Relaxed structures from a DFT study of interstitial Ag in Ta2O5 (C2/c)

They can include metastable forms and reference structures, such as a clean host or a free molecule. Learned potentials proposed many of the starting structures, and made any amorphous part.

A periodic cell (AgO50Ta20, charge +4, net moment 1 μB), relaxed in HSE06:
71
Lattice="6.4114 -7.3006 0.0282 -7.7548 -2.4335 5.341 -5.068 -7.3006 -5.3974" pbc="T T T"
Ta -0.794 -13.44 -4.106
O -5.387 -6.772 -4.068
Ta -3.594 -10.894 -4.003
Ta -3.581 -6.309 -3.844
O -1.79 -14.948 -3.376
O -1.756 -10.069 -3.391
O 2.067 -11.855 -2.889
O -4.249 -9.426 -2.881
O -0.772 -12.411 -2.59
O -7.18 -10.028 -2.603
O -0.806 -7.533 -2.603
O -3.263 -11.816 -2.077
O 3.139 -9.371 -2.014
O -3.302 -6.933 -2.017
Ta -7.811 -8.567 -1.501
Ta -1.396 -6.02 -1.457
Ta -4.097 -13.377 -1.411
Ta -1.405 -10.922 -1.443
O -6.065 -7.833 -1.383
O 0.369 -10.245 -1.326
Ta -4.306 -8.562 -1.256
O 0.355 -5.335 -1.324
O -6.057 -12.783 -1.176
Ta 2.15 -10.868 -1.176
Ta 2.101 -6.068 -1.155
O -8.844 -11.819 -0.753
O -2.505 -14.288 -0.733
O -2.441 -9.388 -0.708
O 3.974 -6.953 -0.671
O -2.441 -4.506 -0.714
O -4.965 -10.033 -0.182
O -4.942 -5.155 -0.244
O 1.48 -2.712 -0.194
O -4.993 -14.842 -0.074
O 1.465 -7.587 -0.147
O -7.894 -14.314 0.075
O -1.554 -11.93 0.09
O -7.851 -9.483 0.091
O -1.421 -7.003 0.101
O -1.421 -2.164 0.137
O -10.361 -10.107 0.601
O -3.944 -7.65 0.638
O -3.944 -2.787 0.624
Ag -6.027 -13.403 0.721
O -3.999 -12.486 0.653
O 2.484 -5.201 0.675
Ta -8.536 -10.945 1.199
Ta -2.049 -8.47 1.184
Ta -8.522 -6.111 1.244
Ta -2.035 -3.679 1.216
O -0.317 -9.248 1.306
O -6.76 -6.803 1.258
Ta -4.996 -6.116 1.307
O -6.706 -11.67 1.402
Ta 1.442 -8.571 1.425
O -0.291 -4.364 1.382
Ta -4.866 -10.722 1.521
O -3.106 -10.04 1.995
O -9.576 -7.64 1.965
O -3.099 -5.213 1.963
O -5.609 -4.62 2.443
O -5.69 -9.366 2.512
O 0.751 -7.031 2.482
O -2.075 -7.547 2.773
O -8.532 -5.119 2.768
O -4.62 -6.958 3.321
O -4.624 -2.094 3.306
Ta -2.925 -6.098 3.773
Ta -2.727 -10.921 3.957
O -0.966 -10.248 4.015
Ta -5.612 -3.671 3.996

A periodic cell (AgO50Ta20, charge +3, net moment 2 μB), relaxed in HSE06:
71
Lattice="6.4114 -7.3006 0.0282 -7.7548 -2.4335 5.341 -5.068 -7.3006 -5.3974" pbc="T T T"
Ta -0.815 -13.441 -4.107
O -5.41 -6.756 -4.075
Ta -3.619 -10.907 -3.997
Ta -3.603 -6.256 -3.89
O -1.807 -14.95 -3.381
O -1.779 -10.066 -3.387
O -4.278 -9.439 -2.875
O 2.093 -11.934 -2.786
O -0.79 -12.412 -2.593
O -7.201 -10.02 -2.594
O -0.824 -7.525 -2.583
O -3.285 -11.823 -2.066
O 3.115 -9.37 -2
O -3.298 -6.954 -2.026
Ta -7.842 -8.547 -1.491
Ta -4.16 -13.382 -1.397
Ta -1.435 -10.924 -1.444
O -6.086 -7.826 -1.387
Ta -1.427 -6.025 -1.444
O -6.083 -12.782 -1.308
O 0.342 -10.254 -1.339
Ta -4.319 -8.526 -1.277
O 0.333 -5.342 -1.322
Ta 2.123 -10.887 -1.188
Ta 2.089 -6.048 -1.182
O -2.505 -14.264 -0.736
O -8.856 -11.813 -0.749
O -2.464 -9.387 -0.712
O 3.956 -6.944 -0.669
O -2.462 -4.507 -0.693
O -4.974 -10.013 -0.183
O -4.973 -5.139 -0.192
O 1.464 -2.711 -0.181
O -4.943 -14.906 -0.128
O 1.456 -7.581 -0.15
O -7.914 -14.306 0.073
O -1.572 -11.914 0.099
O -7.901 -9.454 0.094
O -1.446 -7.006 0.111
O -1.445 -2.156 0.139
O -10.389 -10.117 0.614
O -3.965 -7.646 0.638
O -3.955 -2.789 0.644
O -4.073 -12.511 0.667
O 2.467 -5.201 0.682
Ag -6.121 -13.413 0.758
Ta -8.564 -10.932 1.214
Ta -2.082 -8.485 1.193
Ta -8.559 -6.103 1.233
Ta -2.064 -3.664 1.225
O -0.339 -9.242 1.304
O -6.797 -6.795 1.271
Ta -5.027 -6.126 1.337
O -6.747 -11.548 1.415
Ta 1.423 -8.567 1.408
O -0.317 -4.357 1.368
Ta -4.905 -10.754 1.489
O -3.127 -10.049 1.991
O -9.585 -7.641 1.962
O -3.131 -5.21 1.964
O -5.668 -9.353 2.513
O 0.748 -7.034 2.482
O -5.637 -4.621 2.47
O -2.121 -7.564 2.777
O -8.565 -5.119 2.766
O -4.633 -6.946 3.326
O -4.645 -2.091 3.312
Ta -2.894 -6.058 3.781
Ta -2.767 -10.926 3.951
O -0.997 -10.258 4.012
Ta -5.638 -3.66 4.014

A periodic cell (AgO50Ta20, charge +2, net moment 1 μB), relaxed in HSE06:
71
Lattice="6.4114 -7.3006 0.0282 -7.7548 -2.4335 5.341 -5.068 -7.3006 -5.3974" pbc="T T T"
Ta -0.822 -13.44 -4.139
O -5.414 -6.751 -4.079
Ta -3.614 -10.933 -4
Ta -3.609 -6.222 -3.896
O -1.812 -14.949 -3.384
O -1.776 -10.064 -3.409
O -4.275 -9.452 -2.871
O 2.12 -11.961 -2.725
O -0.782 -12.395 -2.634
O -7.204 -10.009 -2.587
O -0.83 -7.524 -2.579
O -3.276 -11.821 -2.053
O 3.137 -9.394 -2.011
O -3.292 -6.962 -2.028
Ta -1.428 -10.931 -1.451
Ta -7.855 -8.523 -1.484
O 0.35 -10.239 -1.366
O -6.086 -7.823 -1.398
Ta -1.43 -6.016 -1.445
Ta -4.218 -13.348 -1.34
O -6.094 -12.755 -1.308
Ta -4.317 -8.521 -1.29
O 0.336 -5.355 -1.345
Ta 2.122 -10.88 -1.166
Ta 2.099 -6.062 -1.225
O -2.505 -14.263 -0.73
O -8.861 -11.814 -0.744
O -2.46 -9.397 -0.717
O 3.927 -6.996 -0.678
O -2.453 -4.503 -0.679
O -4.971 -10.011 -0.189
O -4.966 -5.124 -0.174
O 1.464 -2.711 -0.172
O -4.971 -14.848 -0.079
O 1.433 -7.579 -0.146
O -8.022 -14.409 -0.042
O -1.451 -11.918 0.08
O -7.901 -9.446 0.091
O -1.446 -7.01 0.101
O -1.442 -2.167 0.14
O -3.93 -12.456 0.639
O -10.389 -10.099 0.618
O -3.965 -7.648 0.627
O 2.421 -5.23 0.687
O -3.955 -2.772 0.659
Ag -6.254 -13.421 0.879
Ta -8.57 -10.92 1.213
Ta -2.088 -8.491 1.187
Ta -8.563 -6.084 1.213
Ta -2.076 -3.67 1.248
O -0.341 -9.236 1.311
O -6.79 -6.8 1.254
Ta -5.03 -6.134 1.347
O -6.743 -11.502 1.424
Ta -4.865 -10.822 1.445
Ta 1.414 -8.534 1.422
O -0.322 -4.355 1.369
O -3.117 -10.048 1.99
O -9.573 -7.63 1.962
O -3.142 -5.207 1.962
O -5.627 -9.398 2.512
O 0.753 -7.037 2.539
O -5.645 -4.619 2.478
O -2.119 -7.55 2.753
O -8.536 -5.12 2.763
O -4.657 -6.95 3.291
O -4.643 -2.094 3.323
Ta -2.877 -6.066 3.805
Ta -2.764 -10.945 3.95
O -0.997 -10.256 4.02
Ta -5.637 -3.658 4.021

A periodic cell (AgO50Ta20, charge +1), relaxed in HSE06:
71
Lattice="6.4114 -7.3006 0.0282 -7.7548 -2.4335 5.341 -5.068 -7.3006 -5.3974" pbc="T T T"
Ta -0.775 -13.372 -4.106
Ta -3.706 -10.934 -3.965
O -5.43 -6.766 -4.034
Ta -3.65 -6.062 -3.98
O -1.836 -14.913 -3.391
O -1.847 -10.074 -3.389
O 2.089 -11.873 -2.838
O -4.345 -9.458 -2.833
O -7.225 -9.95 -2.657
O -0.841 -7.53 -2.633
O -0.825 -12.411 -2.546
O -3.337 -11.812 -2.039
O 3.116 -9.398 -2
O -3.323 -6.935 -2.03
Ta -7.935 -8.453 -1.573
O -6.113 -12.673 -1.371
Ta -1.495 -10.906 -1.45
O 0.288 -10.226 -1.366
O -6.137 -7.823 -1.359
Ta -1.498 -6.053 -1.44
O 0.307 -5.389 -1.375
Ta -4.335 -13.366 -1.325
Ta 2.068 -10.902 -1.285
Ta -4.33 -8.467 -1.29
Ta 2.101 -6.002 -1.151
O -2.493 -14.231 -0.705
O -8.943 -11.868 -0.726
O -2.518 -9.348 -0.721
O -2.48 -4.502 -0.72
O 3.937 -6.921 -0.623
O -4.987 -14.856 -0.176
O -4.951 -5.102 -0.192
O -4.991 -9.952 -0.104
O -8.03 -9.598 -0.1
O 1.403 -7.529 -0.104
O 1.39 -2.682 -0.131
O -7.892 -14.315 0.111
O -1.569 -11.808 0.124
O -1.502 -7.016 0.105
O -1.476 -2.129 0.109
O -10.426 -10.072 0.636
O -3.998 -2.753 0.631
O -4.02 -12.497 0.656
O -4.008 -7.602 0.655
O 2.419 -5.18 0.698
Ta -8.612 -11.02 1.193
Ta -2.18 -8.515 1.231
Ta -8.634 -5.997 1.217
Ta -2.142 -3.615 1.196
O -6.796 -11.611 1.308
O -0.406 -9.21 1.301
Ag -6.813 -8.537 1.296
O -6.775 -6.448 1.303
O -0.386 -4.353 1.315
Ta -4.996 -10.986 1.421
Ta 1.363 -8.546 1.409
Ta -4.907 -5.973 1.409
O -9.573 -7.606 1.943
O -3.159 -10.059 1.982
O -3.145 -5.169 1.992
O 0.722 -7.031 2.534
O -5.624 -4.516 2.526
O -5.56 -9.568 2.7
O -2.175 -7.546 2.79
O -8.596 -5.086 2.789
O -4.668 -6.942 3.333
O -4.694 -2.059 3.306
Ta -2.823 -10.878 3.933
Ta -2.811 -6.071 3.938
O -1.048 -10.213 4.023
Ta -5.687 -3.602 4.101

A periodic cell (AgO50Ta20, net moment 1 μB), relaxed in HSE06:
71
Lattice="6.4114 -7.3006 0.0282 -7.7548 -2.4335 5.341 -5.068 -7.3006 -5.3974" pbc="T T T"
Ta -0.809 -13.479 -4.155
O -5.408 -6.769 -4.068
Ta -3.606 -10.963 -3.962
Ta -3.602 -6.156 -3.933
O -1.803 -14.971 -3.383
O -1.768 -10.066 -3.398
O -4.279 -9.468 -2.87
O -0.786 -12.424 -2.633
O 2.243 -12.027 -2.64
O -7.18 -10.01 -2.57
O -0.791 -7.546 -2.557
O -3.264 -11.833 -2.034
O 3.136 -9.402 -2.01
O -3.243 -6.989 -2.005
Ta -7.855 -8.506 -1.485
O -6.087 -12.722 -1.361
Ta -1.449 -10.949 -1.449
O 0.359 -10.29 -1.377
O -6.071 -7.812 -1.39
Ta -1.429 -6.042 -1.449
Ta -4.28 -13.382 -1.269
Ta -4.302 -8.495 -1.31
O 0.348 -5.374 -1.346
Ta 2.116 -6.07 -1.233
Ta 2.152 -10.902 -1.143
O -2.465 -14.254 -0.716
O -8.843 -11.828 -0.731
O -2.431 -9.391 -0.72
O 3.921 -7.039 -0.672
O -2.422 -4.519 -0.659
O -4.903 -9.995 -0.191
O -4.944 -14.856 -0.104
O -7.977 -14.497 -0.108
O 1.434 -7.58 -0.131
O -4.961 -5.123 -0.123
O 1.483 -2.717 -0.138
O -1.455 -11.912 0.101
O -7.915 -9.409 0.094
O -1.422 -7.025 0.107
O -1.422 -2.182 0.138
O -10.365 -10.094 0.63
O -3.949 -7.651 0.636
O -3.963 -12.498 0.659
O 2.44 -5.23 0.695
O -3.925 -2.768 0.671
Ta -8.572 -10.895 1.208
Ta -2.078 -8.514 1.187
Ta -8.538 -6.106 1.196
Ag -6.757 -13.435 1.285
O -6.72 -11.342 1.315
O -0.335 -9.26 1.318
O -6.769 -6.806 1.278
Ta -2.069 -3.664 1.26
Ta -4.855 -10.863 1.414
Ta 1.415 -8.523 1.443
Ta -4.997 -6.145 1.387
O -0.315 -4.368 1.356
O -9.517 -7.65 1.949
O -3.087 -10.068 1.991
O -3.139 -5.212 1.964
O -5.573 -9.404 2.523
O -5.642 -4.629 2.514
O 0.772 -7.061 2.564
O -2.105 -7.549 2.735
O -8.539 -5.144 2.77
O -4.645 -6.956 3.316
O -4.628 -2.115 3.336
Ta -2.811 -6.051 3.812
Ta -2.753 -10.967 3.936
O -0.992 -10.267 4.033
Ta -5.63 -3.666 4.058

A periodic cell (AgO50Ta20, charge +3), relaxed in HSE06:
71
Lattice="6.4114 -7.3006 0.0282 -7.7548 -2.4335 5.341 -5.068 -7.3006 -5.3974" pbc="T T T"
Ta -0.831 -13.438 -4.127
O -5.417 -6.758 -4.074
Ta -3.613 -10.921 -4.005
Ta -3.607 -6.281 -3.854
O -1.823 -14.949 -3.374
O -1.778 -10.063 -3.414
O -4.269 -9.438 -2.872
O 2.041 -11.867 -2.847
O -0.789 -12.389 -2.627
O -7.21 -10.019 -2.594
O -0.834 -7.526 -2.6
O -3.273 -11.81 -2.058
O 3.145 -9.393 -2.016
O -3.322 -6.932 -2.02
Ta -7.844 -8.549 -1.493
Ta -1.421 -6.006 -1.462
Ta -4.149 -13.346 -1.352
Ta -1.416 -10.921 -1.441
O -6.089 -7.828 -1.396
O 0.357 -10.216 -1.348
Ta -4.327 -8.548 -1.268
O 0.336 -5.344 -1.347
Ta 2.122 -10.859 -1.157
Ta 2.084 -6.089 -1.203
O -6.1 -12.774 -1.142
O -2.522 -14.277 -0.728
O -8.87 -11.818 -0.745
O -2.462 -9.393 -0.708
O 3.92 -6.998 -0.675
O -2.456 -4.499 -0.702
O -4.991 -10.021 -0.186
O -4.955 -5.14 -0.232
O 1.455 -2.712 -0.183
O 1.416 -7.582 -0.141
O -5.016 -14.818 -0.044
O -8.034 -14.404 -0.021
O -1.432 -11.924 0.075
O -7.877 -9.474 0.09
O -1.445 -7.002 0.088
O -1.44 -2.171 0.148
O -3.882 -12.427 0.64
O -10.386 -10.097 0.609
O -3.968 -7.646 0.63
O -3.97 -2.768 0.64
O 2.41 -5.229 0.682
Ag -6.112 -13.407 0.781
Ta -8.555 -10.938 1.205
Ta -2.078 -8.464 1.183
O -6.783 -6.798 1.242
Ta -8.558 -6.071 1.228
Ta -2.074 -3.688 1.238
O -0.344 -9.233 1.319
Ta -5.029 -6.119 1.318
O -6.726 -11.634 1.42
Ta 1.412 -8.539 1.437
O -0.323 -4.361 1.396
Ta -4.831 -10.794 1.47
O -3.115 -10.029 1.999
O -9.595 -7.622 1.968
O -3.138 -5.207 1.958
O -5.673 -9.424 2.515
O 0.734 -7.023 2.537
O -5.639 -4.615 2.457
O -2.093 -7.523 2.755
O -8.522 -5.113 2.776
O -4.665 -6.964 3.287
O -4.648 -2.092 3.321
Ta -2.947 -6.107 3.802
Ta -2.754 -10.938 3.968
O -0.992 -10.245 4.027
Ta -5.64 -3.664 4.008

A periodic cell (AgO50Ta20, charge +5), relaxed in DD-RSH-CAM:
71
Lattice="6.4114 -7.3006 0.0282 -7.7548 -2.4335 5.341 -5.068 -7.3006 -5.3974" pbc="T T T"
Ta -0.783 -13.445 -4.079
O -5.377 -6.755 -4.055
Ta -3.589 -10.862 -3.99
Ta -3.574 -6.332 -3.817
O -1.772 -14.933 -3.36
O -1.758 -10.061 -3.359
O 2.063 -11.828 -2.941
O -4.233 -9.422 -2.865
O -0.788 -12.42 -2.57
O -7.191 -10.023 -2.636
O -0.814 -7.528 -2.624
O -3.268 -11.826 -2.109
O 3.113 -9.354 -2.01
O -3.31 -6.937 -2.017
Ta -7.799 -8.595 -1.512
Ta -1.385 -6.033 -1.46
Ta -4.055 -13.395 -1.445
Ta -1.417 -10.929 -1.447
O -6.064 -7.872 -1.366
O 0.36 -10.298 -1.302
O 0.36 -5.361 -1.299
O -6.039 -12.807 -1.186
Ta 2.153 -10.874 -1.19
Ta -4.308 -8.583 -1.228
Ta 2.106 -6.063 -1.112
O -2.521 -14.315 -0.725
O -8.85 -11.837 -0.747
O -2.443 -9.392 -0.69
O 4.013 -6.911 -0.652
O -2.446 -4.516 -0.719
O -4.947 -10.037 -0.154
O -4.927 -5.156 -0.24
O 1.493 -2.698 -0.183
O -5.018 -14.848 -0.093
O 1.51 -7.566 -0.117
O -1.699 -11.951 0.074
O -7.855 -9.51 0.075
O -1.441 -7.011 0.092
O -1.435 -2.157 0.109
O -7.731 -14.199 0.174
O -10.358 -10.101 0.589
O -3.946 -7.641 0.641
O -3.947 -2.787 0.595
Ag -5.998 -13.404 0.661
O -4.192 -12.565 0.674
O 2.567 -5.152 0.654
Ta -8.537 -10.952 1.188
Ta -2.051 -8.465 1.18
Ta -8.525 -6.128 1.245
Ta -2.015 -3.658 1.178
O -0.314 -9.221 1.295
O -6.77 -6.769 1.266
Ta -5.002 -6.108 1.298
O -6.707 -11.689 1.372
Ta 1.446 -8.593 1.429
O -0.28 -4.328 1.364
Ta -4.901 -10.688 1.565
O -3.125 -10.034 2.004
O -9.588 -7.649 1.972
O -3.076 -5.206 1.98
O -5.696 -9.339 2.535
O 0.764 -7.039 2.467
O -5.582 -4.633 2.452
O -8.582 -5.111 2.739
O -2.088 -7.55 2.778
O -4.597 -6.954 3.339
O -4.62 -2.105 3.285
Ta -2.939 -6.087 3.725
Ta -2.727 -10.905 3.94
O -0.963 -10.282 3.995
Ta -5.607 -3.683 3.998

A periodic cell (AgO50Ta20, charge +4, net moment 1 μB), relaxed in DD-RSH-CAM:
71
Lattice="6.4114 -7.3006 0.0282 -7.7548 -2.4335 5.341 -5.068 -7.3006 -5.3974" pbc="T T T"
Ta -0.781 -13.441 -4.122
O -5.374 -6.741 -4.066
Ta -3.604 -10.88 -3.98
Ta -3.57 -6.292 -3.844
O -1.799 -14.945 -3.377
O -1.762 -10.062 -3.379
O 2.099 -11.837 -2.88
O -4.247 -9.44 -2.85
O -0.787 -12.408 -2.616
O -7.199 -10.019 -2.636
O -0.816 -7.522 -2.626
O -3.268 -11.841 -2.086
O 3.12 -9.366 -2.047
O -3.303 -6.935 -2.033
Ta -1.422 -10.937 -1.461
Ta -7.813 -8.577 -1.526
Ta -1.4 -6.033 -1.463
Ta -4.101 -13.413 -1.427
O -6.068 -7.868 -1.386
O 0.355 -10.297 -1.319
O 0.343 -5.35 -1.307
Ta 2.144 -10.88 -1.178
Ta -4.309 -8.566 -1.235
O -6.035 -12.812 -1.145
Ta 2.09 -6.038 -1.101
O -2.496 -14.303 -0.732
O -8.851 -11.836 -0.741
O -2.443 -9.407 -0.701
O 3.953 -6.986 -0.664
O -2.452 -4.522 -0.712
O -4.926 -5.15 -0.232
O 1.491 -2.701 -0.164
O -4.954 -10.013 -0.145
O 1.465 -7.58 -0.148
O -4.944 -14.784 -0.025
O -7.963 -14.381 0.022
O -1.594 -11.952 0.073
O -7.867 -9.5 0.061
O -1.436 -7.026 0.077
O -1.444 -2.193 0.101
O -3.882 -12.413 0.614
O -10.363 -10.091 0.594
O -3.929 -7.641 0.627
O -3.947 -2.779 0.602
O 2.453 -5.202 0.682
Ag -6.015 -13.372 0.755
Ta -8.54 -10.939 1.184
Ta -2.044 -8.477 1.181
Ta -8.454 -6.141 1.246
Ta -2.04 -3.694 1.205
O -0.312 -9.227 1.3
O -6.708 -6.787 1.28
Ta -4.94 -6.095 1.323
O -6.71 -11.629 1.41
Ta 1.453 -8.576 1.414
O -0.299 -4.34 1.378
Ta -4.924 -10.641 1.584
O -3.124 -10.022 2.013
O -9.553 -7.631 1.973
O -3.109 -5.212 1.96
O -5.716 -9.296 2.52
O 0.747 -7.045 2.471
O -5.601 -4.624 2.462
O -2.081 -7.529 2.747
O -8.533 -5.121 2.742
O -4.613 -6.962 3.32
O -4.632 -2.105 3.289
Ta -2.92 -6.134 3.819
Ta -2.734 -10.94 3.941
O -0.972 -10.285 4.012
Ta -5.612 -3.68 4.005

A periodic cell (AgO50Ta20, charge +3, net moment 2 μB), relaxed in DD-RSH-CAM:
71
Lattice="6.4114 -7.3006 0.0282 -7.7548 -2.4335 5.341 -5.068 -7.3006 -5.3974" pbc="T T T"
Ta -0.814 -13.432 -4.115
O -5.406 -6.731 -4.069
Ta -3.615 -10.9 -3.988
Ta -3.598 -6.257 -3.875
O -1.803 -14.936 -3.376
O -1.78 -10.057 -3.377
O -4.264 -9.449 -2.852
O 2.105 -11.925 -2.792
O -0.804 -12.402 -2.608
O -7.218 -10.008 -2.62
O -0.836 -7.518 -2.602
O -3.286 -11.833 -2.074
O 3.108 -9.377 -2.005
O -3.303 -6.96 -2.032
Ta -7.847 -8.554 -1.503
Ta -4.15 -13.388 -1.393
Ta -1.439 -10.927 -1.448
O -6.087 -7.86 -1.385
Ta -1.426 -6.034 -1.45
O -6.081 -12.807 -1.298
O 0.342 -10.288 -1.337
Ta -4.316 -8.535 -1.265
O 0.334 -5.373 -1.318
Ta 2.127 -10.898 -1.188
Ta 2.094 -6.05 -1.169
O -2.51 -14.272 -0.731
O -8.86 -11.824 -0.743
O -2.463 -9.396 -0.702
O 3.961 -6.948 -0.661
O -2.46 -4.518 -0.693
O -4.961 -10.003 -0.162
O -4.955 -5.132 -0.172
O 1.477 -2.699 -0.161
O -4.938 -14.895 -0.111
O 1.473 -7.568 -0.13
O -7.897 -14.302 0.073
O -1.594 -11.928 0.079
O -7.913 -9.467 0.071
O -1.465 -7.019 0.093
O -1.463 -2.165 0.114
O -10.389 -10.103 0.609
O -3.968 -7.637 0.632
O -3.961 -2.779 0.628
Ag -6.108 -13.413 0.747
O -4.09 -12.512 0.662
O 2.474 -5.188 0.674
Ta -8.567 -10.927 1.208
Ta -2.089 -8.484 1.189
Ta -8.559 -6.103 1.227
Ta -2.073 -3.661 1.212
O -0.338 -9.207 1.302
O -6.792 -6.762 1.274
Ta -5.015 -6.116 1.349
O -6.751 -11.542 1.397
Ta 1.429 -8.564 1.414
O -0.319 -4.321 1.36
Ta -4.911 -10.751 1.499
O -3.136 -10.043 1.996
O -9.581 -7.635 1.972
O -3.123 -5.201 1.977
O -5.656 -9.363 2.535
O 0.763 -7.041 2.498
O -5.621 -4.629 2.492
O -8.584 -5.111 2.743
O -2.136 -7.554 2.758
O -4.63 -6.951 3.329
O -4.645 -2.099 3.301
Ta -2.9 -6.07 3.779
Ta -2.773 -10.926 3.939
O -1 -10.291 4.009
Ta -5.635 -3.66 4.022

A periodic cell (AgO50Ta20, charge +2, net moment 1 μB), relaxed in DD-RSH-CAM:
71
Lattice="6.4114 -7.3006 0.0282 -7.7548 -2.4335 5.341 -5.068 -7.3006 -5.3974" pbc="T T T"
Ta -0.824 -13.435 -4.146
O -5.412 -6.721 -4.074
Ta -3.612 -10.927 -3.99
Ta -3.6 -6.226 -3.888
O -1.811 -14.936 -3.378
O -1.776 -10.054 -3.402
O -4.262 -9.461 -2.85
O -0.794 -12.383 -2.653
O 2.134 -11.954 -2.726
O -7.221 -9.996 -2.611
O -0.839 -7.517 -2.6
O -3.278 -11.832 -2.059
O 3.132 -9.4 -2.016
O -3.295 -6.967 -2.035
Ta -1.432 -10.934 -1.456
Ta -7.861 -8.527 -1.494
Ta -1.43 -6.025 -1.453
O 0.352 -10.273 -1.367
O -6.088 -7.856 -1.395
Ta -4.214 -13.355 -1.335
O -6.097 -12.79 -1.292
Ta -4.314 -8.525 -1.281
O 0.336 -5.386 -1.343
Ta 2.127 -10.887 -1.158
Ta 2.102 -6.065 -1.215
O -2.512 -14.271 -0.722
O -8.861 -11.825 -0.738
O -2.46 -9.405 -0.709
O 3.931 -6.999 -0.672
O -2.45 -4.514 -0.679
O -4.957 -9.999 -0.169
O -4.951 -5.116 -0.155
O 1.476 -2.702 -0.151
O -4.965 -14.834 -0.051
O 1.449 -7.565 -0.126
O -8.017 -14.407 -0.048
O -1.47 -11.928 0.06
O -7.911 -9.459 0.069
O -1.463 -7.022 0.081
O -1.458 -2.175 0.118
O -3.938 -12.452 0.638
O -10.385 -10.091 0.612
O -3.969 -7.639 0.62
O -3.96 -2.761 0.646
O 2.425 -5.216 0.678
Ag -6.241 -13.426 0.884
Ta -8.571 -10.916 1.207
Ta -2.093 -8.488 1.18
Ta -8.568 -6.079 1.206
Ta -2.085 -3.665 1.236
O -0.34 -9.2 1.309
O -6.788 -6.764 1.256
O -6.743 -11.504 1.405
Ta 1.421 -8.529 1.428
Ta -5.022 -6.125 1.358
O -0.325 -4.32 1.365
Ta -4.864 -10.815 1.453
O -3.121 -10.043 1.993
O -9.569 -7.624 1.972
O -3.136 -5.197 1.969
O -5.619 -9.41 2.533
O -5.63 -4.627 2.5
O 0.765 -7.046 2.555
O -2.135 -7.543 2.732
O -8.553 -5.111 2.743
O -4.655 -6.959 3.29
O -4.644 -2.103 3.315
Ta -2.88 -6.072 3.794
Ta -2.769 -10.948 3.942
O -0.999 -10.289 4.02
Ta -5.633 -3.662 4.03

A periodic cell (AgO50Ta20, charge +1), relaxed in DD-RSH-CAM:
71
Lattice="6.4114 -7.3006 0.0282 -7.7548 -2.4335 5.341 -5.068 -7.3006 -5.3974" pbc="T T T"
Ta -0.779 -13.367 -4.114
Ta -3.701 -10.93 -3.958
O -5.43 -6.731 -4.035
Ta -3.646 -6.056 -3.972
O -1.834 -14.905 -3.383
O -1.846 -10.061 -3.383
O 2.106 -11.882 -2.819
O -4.331 -9.467 -2.814
O -7.243 -9.945 -2.674
O -0.851 -7.516 -2.655
O -0.841 -12.4 -2.567
O -3.337 -11.82 -2.046
O 3.113 -9.404 -2.006
O -3.321 -6.945 -2.036
Ta -7.939 -8.462 -1.579
Ta -1.497 -10.91 -1.459
O -6.114 -12.708 -1.372
O 0.288 -10.259 -1.366
O -6.139 -7.859 -1.354
Ta -1.5 -6.057 -1.448
O 0.31 -5.424 -1.38
Ta -4.331 -13.371 -1.317
Ta 2.071 -10.908 -1.276
Ta -4.328 -8.473 -1.282
Ta 2.105 -6.012 -1.147
O -2.491 -14.24 -0.699
O -8.94 -11.871 -0.719
O -2.52 -9.357 -0.713
O -2.479 -4.511 -0.714
O 3.937 -6.93 -0.618
O -4.971 -14.847 -0.156
O -4.938 -5.093 -0.172
O -4.979 -9.939 -0.081
O -8.037 -9.591 -0.104
O 1.42 -7.522 -0.086
O 1.406 -2.671 -0.111
O -7.908 -14.324 0.091
O -1.579 -11.818 0.103
O -1.516 -7.025 0.085
O -1.494 -2.141 0.091
O -10.424 -10.062 0.627
O -4.01 -7.593 0.649
O -4 -2.745 0.624
O -4.016 -12.487 0.651
O 2.418 -5.172 0.689
Ta -8.615 -11.013 1.185
Ta -2.183 -8.509 1.225
Ta -8.633 -5.99 1.208
Ta -2.147 -3.615 1.19
O -6.795 -11.572 1.308
O -0.406 -9.177 1.302
Ag -6.81 -8.536 1.299
O -6.778 -6.441 1.302
O -0.386 -4.318 1.315
Ta -4.99 -10.983 1.429
Ta 1.366 -8.54 1.417
Ta -4.912 -5.971 1.416
O -9.569 -7.597 1.948
O -3.158 -10.05 1.991
O -3.152 -5.163 1.996
O -5.614 -4.529 2.546
O 0.738 -7.04 2.554
O -5.55 -9.567 2.705
O -2.191 -7.536 2.77
O -8.611 -5.076 2.769
O -4.67 -6.95 3.328
O -4.694 -2.068 3.3
Ta -2.825 -10.885 3.928
Ta -2.816 -6.075 3.929
O -1.049 -10.247 4.024
Ta -5.686 -3.607 4.108
